Relaxed structures: GaAs0.3125Sb0.6875/In0.0625Al0.875Ga0.0625As on In0.2325Ga0.7675As(001)

Each layer is strained to the substrate's lattice, and an alloy is one quasirandom cell.

Bulk In0.0625Al0.875Ga0.0625As, strained in its (001) plane (14 Al, 16 As, 1 Ga and 1 In atoms), relaxed in r2SCAN+rVV10:
32
Lattice="8.1346 0 0 0 8.1346 0 0 0 11.2583" pbc="T T T"
Al 4.068 4.069 0.704
Al 8.134 4.069 0.7
Al 4.068 8.133 0.708
Al 8.134 8.133 0.704
As 2.034 0.001 2.108
As 6.101 0 2.11
As 2.044 4.063 2.084
As 6.09 4.067 2.087
Al 2.05 2.046 3.498
Al 6.085 2.047 3.495
Ga 2.051 6.085 3.493
Al 6.085 6.087 3.491
As 0 2.131 4.84
As 8.133 6.006 4.843
As 4.068 2.033 4.925
As 4.07 6.1 4.927
In 0.001 0.001 6.333
Al 4.065 0 6.333
Al 0.002 4.067 6.332
Al 4.066 4.066 6.332
As 2.034 4.067 7.741
As 6.101 4.069 7.739
As 2.13 0 7.827
As 6.003 0 7.825
Al 2.047 2.05 9.172
Al 6.087 2.051 9.171
Al 2.047 6.085 9.171
Al 6.087 6.085 9.17
As 0 2.033 10.556
As 4.066 2.045 10.579
As 0 6.101 10.554
As 4.067 6.09 10.578

A superlattice of the two layers (21 Al, 33 As, 26 Ga, 1 In and 15 Sb atoms), relaxed in r2SCAN:
96
Lattice="8.1346 0 0 0 8.1346 0 0 0 35.3671" pbc="T T T"
Ga 0.004 4.094 0.704
Ga 4.062 4.064 0.748
Ga 0.071 8.104 0.835
Ga 3.987 8.133 0.863
Sb 2.012 4.081 2.323
Sb 6.122 4.093 2.33
As 2.012 8.105 2.344
Sb 6.113 8.114 2.4
Ga 1.95 1.943 3.799
Ga 6.21 2.066 3.929
Ga 2.027 6.172 3.891
Ga 6.1 6.074 4.015
As 0.052 2.04 5.362
Sb 4.04 2.039 5.356
As 0.034 6.096 5.369
As 4.028 6.086 5.37
Ga 0.014 0.001 6.749
Ga 0.089 4.071 6.821
Ga 4.067 8.039 6.821
Ga 3.964 4.15 6.895
As 2.012 4.087 8.371
Sb 6.109 4.081 8.404
Sb 2.023 8.124 8.388
Sb 6.122 8.118 8.379
Ga 2.033 2.14 9.871
Ga 2.02 6.003 9.892
Ga 6.094 2.011 9.994
Ga 6.109 6.121 10.017
Sb 0.038 2.029 11.555
Sb 4.022 2.032 11.561
Sb 0.041 6.101 11.552
Sb 4.024 6.102 11.566
Ga 8.125 4.081 13.133
Ga 3.938 0.002 13.218
Ga 4.073 4.064 13.166
Ga 0.119 8.114 13.185
Sb 2.013 4.079 14.735
As 2.007 8.111 14.747
Sb 6.117 8.119 14.689
Sb 6.119 4.086 14.756
Ga 1.94 1.94 16.214
Ga 6.213 2.011 16.296
Ga 2.024 6.18 16.298
Ga 6.105 6.128 16.371
Sb 4.053 2.004 17.735
As 4.049 6.14 17.749
As 0.03 2.008 17.769
As 0.016 6.127 17.764
Al 0.021 4.076 19.153
Al 4.052 4.169 19.199
Al 0.005 8.127 19.206
Al 4.069 8.042 19.288
As 2.037 4.082 20.595
As 6.104 4.086 20.563
As 6.124 8.118 20.647
As 2.018 8.119 20.651
Al 2.053 2.054 22.013
Al 6.085 2.061 21.998
Ga 2.029 6.08 22.045
Al 6.106 6.075 22.029
As 4.072 2.038 23.447
As 8.133 2.14 23.363
As 8.128 6.002 23.412
As 4.074 6.097 23.457
In -0.001 0.015 24.883
Al 4.068 0.002 24.871
Al 0.002 4.058 24.886
Al 4.068 4.066 24.871
As 2.039 4.064 26.291
As 6.098 4.066 26.29
As 2.137 0.004 26.382
As 5.998 0.004 26.382
Al 2.053 2.056 27.737
Al 6.082 2.056 27.733
Al 2.052 6.079 27.733
Al 6.084 6.081 27.729
As 8.133 2.042 29.118
As 8.132 6.093 29.117
As 4.07 2.061 29.156
As 4.07 6.076 29.155
Al -0.001 0 30.515
Al 4.068 0.002 30.521
Al 8.127 4.068 30.544
Al 4.075 4.067 30.58
As 2.034 0.008 31.913
As 6.1 0.005 31.92
As 2.027 4.06 31.948
As 6.108 4.063 31.987
Al 2.028 2.022 33.345
Ga 2.041 6.113 33.323
Al 6.094 6.131 33.347
Al 6.104 2.003 33.369
As 0.013 6.136 34.712
As 0.012 1.999 34.76
As 4.052 2.002 34.757
As 4.055 6.128 34.756
